Relaxed structures: bilayer CuC3NH4I

The layers stand free in vacuum.

One layer alone (6 C, 2 Cu, 8 H, 2 I and 2 N atoms), relaxed in r2SCAN+rVV10:
20
Lattice="4.1791 -0.0151 0 -2.3734 8.8361 0 0 0 25.92" pbc="T T F"
H 2.76 2.466 13.707
H 1.473 3.687 13.77
C 2.084 3.013 14.37
I 1.58 8.482 14.492
H 2.461 5.707 14.57
H 1.443 2.262 14.84
C 2.852 3.763 15.398
C -1.222 5.161 15.354
Cu -0.417 7.854 16.043
N -0.538 5.882 16.255
N -0.716 3.09 16.388
Cu 3.334 1.102 16.601
C 0.073 5.194 17.246
C -0.032 3.811 17.29
H 1.508 6.669 17.803
H 0.46 3.25 18.076
I 1.345 0.476 18.154
C 0.839 5.945 18.274
H 1.421 5.268 18.9
H 0.164 6.523 18.911
